Relaxed crystal structures

TiCoAuAl (F-43m), relaxed in r2SCAN:
{"group": "F-43m", "cell": {"a": 6.179}, "sites": [["Ti", "4a", 0, 0, 0], ["Al", "4b", 0.5, 0.5, 0.5], ["Co", "4c", 0.25, 0.25, 0.25], ["Au", "4d", 0.75, 0.75, 0.75]]}

TiCoAuIn (P4/nmm), relaxed in r2SCAN:
{"group": "P4/nmm", "origin": 2, "cell": {"a": 4.41, "c": 6.607}, "sites": [["Co", "2a", 0.75, 0.25, 0], ["Au", "2b", 0.75, 0.25, 0.5], ["Ti", "2c", 0.25, 0.25, 0.2172], ["In", "2c", 0.25, 0.25, 0.7699]]}

TiCoAuZn (P4/nmm), relaxed in r2SCAN:
{"group": "P4/nmm", "origin": 2, "cell": {"a": 4.327, "c": 6.109}, "sites": [["Co", "2a", 0.75, 0.25, 0], ["Au", "2b", 0.75, 0.25, 0.5], ["Ti", "2c", 0.25, 0.25, 0.2196], ["Zn", "2c", 0.25, 0.25, 0.7739]]}
